Relaxed structures from a DFT study of a Ga dangling bond (backed by three N) near the interface of SiO2 on GaN(1-100)

They can include metastable forms and reference structures, such as a clean host or a free molecule. Learned potentials proposed many of the starting structures, and made any amorphous part.

A periodic cell (Ga160H8N160O140Si70), relaxed in HSE06:
538
Lattice="12.7344 10.3688 0 -12.7344 10.3688 0 -0.7418 0.9081 25.2844" pbc="T T T"
N -1.839 4.703 0.423
N -1.839 15.072 0.423
Ga -1.829 2.729 0.6
N 4.574 4.837 0.636
Ga 1.393 8.046 0.609
N -11.272 10.037 0.608
N 1.463 10.037 0.608
Ga -1.829 13.098 0.6
N 4.574 15.205 0.636
Ga 1.393 18.415 0.609
Ga 1.405 2.795 0.694
N -5.02 4.61 0.704
N 1.397 4.748 0.677
Ga -1.802 7.936 0.658
Ga -4.996 8.018 0.702
Ga 7.738 8.018 0.702
N -1.882 9.89 0.652
N 10.852 9.89 0.652
Ga 1.405 13.164 0.694
N -5.02 14.979 0.704
N 1.397 15.116 0.677
Ga -1.802 18.304 0.658
Ga -8.183 8.056 0.809
Ga 4.551 8.056 0.809
N -8.113 10.011 0.834
N 4.622 10.011 0.834
Ga -8.141 13.248 0.809
Ga 4.594 13.248 0.809
N -5.037 9.987 0.911
N 7.697 9.987 0.911
Ga -5.003 13.065 0.946
Ga 7.732 13.065 0.946
Ga -0.215 0.239 1.502
Ga -3.396 5.363 1.548
Ga -0.251 5.425 1.476
Ga -0.215 10.608 1.502
Ga -3.396 15.732 1.548
Ga -0.251 15.794 1.476
N -0.223 2.189 1.579
Ga 2.969 5.48 1.599
N -3.391 7.312 1.631
N -0.184 7.378 1.592
N -0.223 12.557 1.579
Ga 2.969 15.849 1.599
N -3.391 17.681 1.631
N -0.184 17.746 1.592
Ga -6.563 5.425 1.655
Ga 6.171 5.425 1.655
N -6.575 7.369 1.69
N 2.92 7.422 1.676
N 6.159 7.369 1.69
Ga -3.387 10.581 1.726
Ga 9.347 10.581 1.726
Ga -9.748 10.651 1.697
Ga 2.986 10.651 1.697
N -3.33 12.525 1.728
N 9.404 12.525 1.728
N -9.752 12.601 1.69
N 2.982 12.601 1.69
N 2.92 17.791 1.676
Ga -6.588 10.636 1.841
Ga 6.147 10.636 1.841
N -6.621 12.575 1.838
N 6.113 12.575 1.838
Ga -0.224 2.823 3.418
N -3.386 4.775 3.421
N -0.229 4.787 3.353
N 2.972 4.811 3.438
Ga -0.202 8.007 3.427
N -0.206 9.972 3.379
Ga -0.224 13.192 3.418
N -3.386 15.144 3.421
N -0.229 15.155 3.353
N 2.972 15.179 3.438
Ga -0.202 18.376 3.427
N -0.206 20.341 3.379
Ga -3.362 2.822 3.523
Ga 2.967 2.854 3.507
Ga -9.793 8.025 3.504
Ga -6.576 7.999 3.527
Ga -3.383 7.971 3.468
Ga 2.942 8.025 3.504
Ga 6.159 7.999 3.527
Ga 9.351 7.971 3.468
N -3.382 9.929 3.527
N 9.352 9.929 3.527
N -9.768 9.982 3.503
N 2.966 9.982 3.503
Ga -3.362 13.191 3.523
Ga 2.967 13.223 3.507
N -6.581 15.171 3.497
N 6.154 15.171 3.497
N -6.586 9.949 3.613
N 6.149 9.949 3.613
Ga -6.585 13.221 3.61
Ga 6.15 13.221 3.61
Ga -1.788 5.419 4.348
Ga 1.352 5.428 4.342
Ga -1.788 15.788 4.348
Ga 1.352 15.797 4.342
N -1.773 2.18 4.412
N 1.357 2.206 4.381
Ga -4.965 5.421 4.392
Ga 4.548 5.442 4.403
N -8.195 7.388 4.426
N -4.971 7.366 4.422
N -1.776 7.369 4.39
N 1.356 7.38 4.415
N 4.54 7.388 4.426
N 7.764 7.366 4.422
Ga -11.381 10.618 4.373
Ga -1.771 10.592 4.383
Ga 1.353 10.618 4.373
Ga 10.963 10.592 4.383
N -1.773 12.549 4.412
N -4.959 12.556 4.449
N 1.357 12.575 4.381
N 7.776 12.556 4.449
Ga -4.965 15.79 4.392
Ga 4.548 15.811 4.403
N -1.776 17.738 4.39
N 1.356 17.749 4.415
Ga -8.194 10.616 4.46
Ga -4.964 10.596 4.455
Ga 4.54 10.616 4.46
Ga 7.771 10.596 4.455
N -8.197 12.571 4.46
N 4.538 12.571 4.46
Ga -1.793 2.829 6.237
Ga 1.363 2.835 6.219
N -4.972 4.785 6.233
N -1.797 4.786 6.2
N 1.364 4.792 6.193
N 4.559 4.796 6.24
Ga -1.778 8.008 6.234
N -11.366 9.973 6.214
N -1.783 9.962 6.224
N 1.368 9.973 6.214
N 10.951 9.962 6.224
Ga -1.793 13.198 6.237
Ga 1.363 13.204 6.219
N -4.972 15.154 6.233
N -1.797 15.155 6.2
N 1.364 15.16 6.193
N 4.559 15.164 6.24
Ga -1.778 18.376 6.234
Ga -8.188 8.017 6.268
Ga -4.975 8.009 6.259
Ga 1.371 8.017 6.251
Ga 4.546 8.017 6.268
Ga 7.759 8.009 6.259
N -8.189 9.968 6.275
N -4.975 9.961 6.277
N 4.546 9.968 6.275
N 7.76 9.961 6.277
Ga -8.182 13.21 6.275
Ga -4.967 13.199 6.272
Ga 4.553 13.21 6.275
Ga 7.767 13.199 6.272
Ga 1.371 18.386 6.251
Ga -0.216 5.426 7.147
Ga 2.951 5.432 7.138
N -9.784 12.564 7.147
N 2.95 12.564 7.147
Ga -0.216 15.794 7.147
Ga 2.951 15.801 7.138
N -0.215 2.191 7.155
Ga -3.377 5.42 7.153
N -6.586 7.377 7.167
N -3.368 7.372 7.156
N -0.199 7.378 7.203
N 2.952 7.385 7.201
N 6.149 7.377 7.167
Ga -9.787 10.609 7.162
Ga -6.584 10.606 7.162
Ga -3.37 10.604 7.157
Ga -0.206 10.604 7.157
Ga 2.947 10.609 7.162
Ga 6.151 10.606 7.162
Ga 9.364 10.604 7.157
N -6.572 12.564 7.164
N -3.377 12.561 7.182
N -0.215 12.56 7.155
N 6.163 12.564 7.164
N 9.358 12.561 7.182
Ga -6.569 15.795 7.151
Ga -3.377 15.789 7.153
Ga 6.165 15.795 7.151
N -3.368 17.741 7.156
N -0.199 17.747 7.203
N 2.952 17.753 7.201
Ga -0.206 20.973 7.157
Ga -0.223 2.834 8.98
N -3.38 4.783 8.996
N -0.22 4.792 8.99
N 2.954 4.794 8.97
Ga -6.591 8.014 9.005
Ga -3.363 8.014 8.986
Ga 6.143 8.014 9.005
N -9.779 9.969 8.99
N -6.589 9.965 8.983
N -3.38 9.97 8.988
N -0.205 9.964 8.989
N 2.955 9.969 8.99
N 6.145 9.965 8.983
N 9.354 9.971 8.988
Ga -9.774 13.204 8.968
Ga -6.569 13.208 8.992
Ga -3.39 13.201 9.02
Ga -0.223 13.203 8.98
Ga 2.96 13.204 8.968
Ga 6.166 13.208 8.992
Ga 9.344 13.201 9.02
N -6.564 15.161 8.991
N -3.38 15.152 8.996
N -0.22 15.161 8.99
N 2.954 15.163 8.97
N 6.171 15.161 8.991
Ga -3.363 18.383 8.986
N -0.205 20.333 8.989
Ga -0.18 8.015 9.055
Ga 2.956 8.024 9.056
Ga -0.18 18.384 9.055
Ga 2.956 18.392 9.056
N -1.8 2.199 9.938
N 1.369 2.177 9.86
Ga -4.965 5.405 9.934
Ga -1.804 5.411 9.949
Ga 4.558 5.439 9.873
Ga 1.37 5.453 9.906
N -4.969 7.358 9.858
N -1.781 7.366 9.949
N 7.765 7.358 9.858
Ga -11.356 10.58 9.934
Ga -8.184 10.592 9.905
Ga -4.996 10.622 9.871
Ga -1.788 10.607 9.907
Ga 1.379 10.58 9.934
Ga 4.551 10.592 9.905
Ga 7.738 10.622 9.871
Ga 10.947 10.608 9.907
N 1.369 12.546 9.86
N -8.169 12.553 9.864
N -4.993 12.579 9.949
N -1.8 12.568 9.938
N 4.566 12.553 9.864
N 7.741 12.579 9.949
Ga -4.965 15.773 9.934
Ga -1.804 15.78 9.949
Ga 1.37 15.822 9.906
Ga 4.558 15.807 9.873
N -1.781 17.735 9.949
N -8.184 7.389 9.977
N 4.55 7.389 9.977
N 1.4 7.398 10.077
N 1.4 17.767 10.077
Ga 1.376 2.87 11.636
Ga -4.961 8.033 11.642
Ga 7.773 8.033 11.642
Ga 1.376 13.238 11.636
N 1.362 4.832 11.715
N 4.562 4.801 11.675
N -8.202 9.957 11.723
N -5.013 9.978 11.668
N -1.785 9.952 11.721
N 4.532 9.957 11.723
N 7.722 9.978 11.668
N 10.949 9.952 11.721
Ga -8.18 13.213 11.663
Ga 4.554 13.213 11.663
N 1.362 15.201 11.715
N 4.562 15.17 11.675
Ga -1.793 2.847 11.775
N -4.946 4.775 11.794
N -1.828 4.795 11.802
Ga -8.159 8.022 11.842
Ga -1.776 8.004 11.77
Ga 4.576 8.023 11.842
N -11.349 9.931 11.756
N 1.385 9.931 11.756
Ga -5.02 13.201 11.811
Ga -1.793 13.216 11.775
Ga 7.715 13.201 11.811
N -4.946 15.144 11.794
N -1.828 15.164 11.802
Ga -1.776 18.373 11.77
Ga 1.411 8.011 12.012
Ga 1.411 18.38 12.012
N -9.784 12.594 12.514
N 2.95 12.594 12.514
N -0.164 2.146 12.611
N -6.483 7.331 12.604
N 6.251 7.331 12.604
N -3.413 7.421 12.644
Ga -3.409 10.58 12.586
Ga 9.326 10.58 12.586
N -3.396 12.514 12.635
N -0.164 12.515 12.611
N 9.339 12.514 12.635
Ga -6.587 15.743 12.647
Ga 6.147 15.743 12.647
N -3.413 17.79 12.644
Ga -0.213 5.368 12.746
Ga 2.985 5.409 12.651
Ga -6.6 10.543 12.66
Ga -0.202 10.545 12.689
Ga 6.135 10.543 12.66
Ga -9.773 10.614 12.713
Ga 2.961 10.614 12.713
N -6.642 12.507 12.72
N 6.093 12.507 12.72
Ga -0.213 15.737 12.746
Ga 2.985 15.778 12.651
Ga -0.202 20.914 12.689
Ga -3.392 5.441 12.809
Ga -3.392 15.809 12.809
N -0.242 7.323 12.904
N -0.242 17.691 12.904
N 3.103 7.367 13.1
N 3.103 17.736 13.1
H -3.367 12.783 13.618
H 9.367 12.783 13.618
O 2.885 4.443 14.149
O 2.885 14.812 14.149
Si 0.04 2.761 14.24
O -0.183 4.34 14.245
Si -6.36 7.964 14.248
Si 6.374 7.964 14.248
Si -3.517 8.18 14.248
O -6.638 9.533 14.179
O 6.096 9.533 14.179
O -3.574 9.773 14.181
O 9.161 9.773 14.181
H -9.849 10.279 14.195
H 2.885 10.279 14.195
Si 0.04 13.13 14.24
Si -9.84 13.228 14.156
Si 2.894 13.228 14.156
O -0.184 14.708 14.245
O -6.748 14.772 14.173
O 5.986 14.772 14.173
Si -3.517 18.549 14.248
O -0.228 9.613 14.261
Si -6.979 13.204 14.325
Si 5.755 13.204 14.325
O -0.228 19.982 14.261
Si -0.586 8.077 14.508
Si -0.586 18.446 14.508
O -3.275 5.048 14.589
O -3.275 15.417 14.589
O 1.509 2.298 14.776
O -8.463 12.718 14.811
O 1.509 12.667 14.776
O 4.272 12.718 14.811
O -7.522 7.076 14.936
O 5.213 7.076 14.936
Si 3.637 7.481 14.88
O -4.904 7.602 14.882
O 7.83 7.602 14.882
O -2.13 7.757 14.931
Si 3.637 17.849 14.88
O -2.13 18.126 14.931
O -1.081 1.934 15.054
O -1.081 12.303 15.054
O -6.071 12.527 15.44
O 6.663 12.527 15.44
O -9.04 8.913 15.678
O 3.695 8.913 15.678
O 2.852 6.449 15.836
O 0.159 7.39 15.755
O 2.852 16.818 15.836
O 0.159 17.758 15.755
Si -3.38 4.724 16.159
Si -3.38 15.093 16.159
O -4.84 4.148 16.503
O -4.84 14.517 16.503
Si -1.37 2.31 16.594
O -2.355 3.554 16.59
Si -1.37 12.678 16.594
O -2.355 13.923 16.59
Si -5.473 13.088 16.826
Si 7.262 13.088 16.826
O -4.495 11.87 17.154
O 8.239 11.87 17.154
O 0.026 2.733 17.268
O -3.132 5.882 17.256
Si -8.836 9.161 17.284
Si 3.898 9.161 17.284
O 0.026 13.101 17.268
O -3.132 16.251 17.256
Si 0.096 7.587 17.374
O -1.965 11.417 17.4
O 10.769 11.417 17.4
Si 0.096 17.956 17.374
Si 2.785 6.415 17.466
Si 2.785 16.784 17.466
O 0.401 9.161 17.584
O -9.94 10.29 17.644
O 2.794 10.29 17.644
O 0.401 19.53 17.584
O 1.245 6.587 17.923
O 1.245 16.956 17.923
O -9.105 7.706 17.957
O 3.63 7.706 17.957
O -7.452 9.628 18.006
O 5.283 9.628 18.006
O 3.416 5.098 18.146
O -6.443 13.349 18.072
O 6.292 13.349 18.072
O 3.416 15.466 18.146
O -1.252 7.287 18.185
Si -3.373 11.465 18.196
Si 9.362 11.465 18.196
O -1.252 17.655 18.185
Si -11.292 9.988 18.482
Si 1.443 9.988 18.482
Si -2.619 6.551 18.627
Si -2.619 16.92 18.627
Si 0.436 2.508 18.811
O -3.701 10.043 18.802
O 9.033 10.043 18.802
Si 0.436 12.877 18.811
O 1.652 3.462 19.118
O -3.79 7.533 19.139
O -11.918 11.337 19.057
O 0.816 11.337 19.057
O 1.652 13.831 19.118
O -3.79 17.902 19.139
Si 3.103 4.04 19.342
O -3.309 12.619 19.329
O 9.426 12.619 19.329
Si 3.103 14.409 19.342
O -8.576 13.203 19.402
O 4.159 13.203 19.402
Si -6.993 12.947 19.525
Si 5.741 12.947 19.525
Si -7.104 9.863 19.599
Si 5.63 9.863 19.599
O 1.848 9.012 19.678
O 1.848 19.381 19.678
O -0.773 2.94 19.767
Si -4.178 8.921 19.84
Si 8.557 8.921 19.84
O -6.691 11.404 19.829
O 6.043 11.404 19.829
O -0.773 13.309 19.767
O -2.303 5.621 19.938
O -2.303 15.989 19.938
O -5.792 9.003 20.044
O 6.943 9.003 20.044
Si -2.131 2.404 20.43
Si -2.131 12.773 20.43
O -8.42 9.586 20.523
O 4.315 9.586 20.523
O -6.334 13.795 20.743
O 6.4 13.795 20.743
O 3.114 4.711 20.801
Si -9.811 8.796 20.842
Si 2.923 8.796 20.842
O 3.114 15.08 20.801
O 3.334 7.26 20.934
O 3.334 17.629 20.934
O -1.839 11.293 20.969
O 10.895 11.293 20.969
O -4.567 5.338 21.163
O 5.479 5.82 21.23
O -3.31 9.116 21.21
O 9.425 9.116 21.21
O -4.567 15.706 21.163
O 5.479 16.189 21.23
Si -2.967 5.092 21.327
Si -2.967 15.461 21.327
O -2.636 3.512 21.483
Si 3.883 5.901 21.533
O -2.636 13.881 21.483
Si -6.039 15.162 21.547
Si 6.695 15.162 21.547
Si 3.883 16.269 21.533
O -0.676 9 21.782
Si -2.021 9.922 21.797
O -0.676 19.369 21.782
Si -2.021 20.291 21.797
O -10.674 9.173 22.143
O 2.06 9.173 22.143
O -2.388 5.769 22.715
O -2.388 16.138 22.715
Si 0.583 9.303 22.794
Si 0.583 19.671 22.794
O 3.488 5.796 23.11
O -12.422 10.885 23.126
O 0.313 10.885 23.126
O 3.488 16.164 23.11
O -6.026 15.052 23.17
O 6.709 15.052 23.17
O -2.213 10.426 23.314
O 10.522 10.426 23.314
O -4.524 11.045 23.838
O 8.211 11.045 23.838
O -7.308 11.074 23.899
O 5.427 11.074 23.899
O -10.106 11.265 23.858
O 2.628 11.265 23.858
O -4.461 6.607 23.959
O -4.461 16.976 23.959
Si -2.856 6.465 24.111
O -7.103 6.816 24.14
O 5.632 6.816 24.14
Si -2.856 16.834 24.111
O 0.556 8.441 24.155
O 0.556 18.81 24.155
Si -5.832 5.855 24.258
Si -2.991 11.404 24.294
Si 9.744 11.404 24.294
Si -11.638 11.662 24.272
Si 1.096 11.662 24.272
Si -5.832 16.223 24.258
O -2.646 2.596 24.375
O 0.789 2.855 24.377
Si 4.041 6.62 24.373
O -2.292 7.921 24.382
O -2.646 12.965 24.375
O 0.789 13.224 24.377
Si 4.041 16.989 24.373
O -2.292 18.29 24.382
O -9.254 8.097 24.529
O 3.481 8.097 24.529
H -5.697 8.732 24.472
H 7.038 8.732 24.472
Si -8.704 11.672 24.511
Si 4.03 11.672 24.511
Si -5.875 11.539 24.554
Si 6.859 11.539 24.554
O -8.658 13.264 24.555
O 4.076 13.264 24.555
O -5.786 13.11 24.668
O 6.949 13.11 24.668
H 0.687 5.99 24.996
H 0.687 16.359 24.996
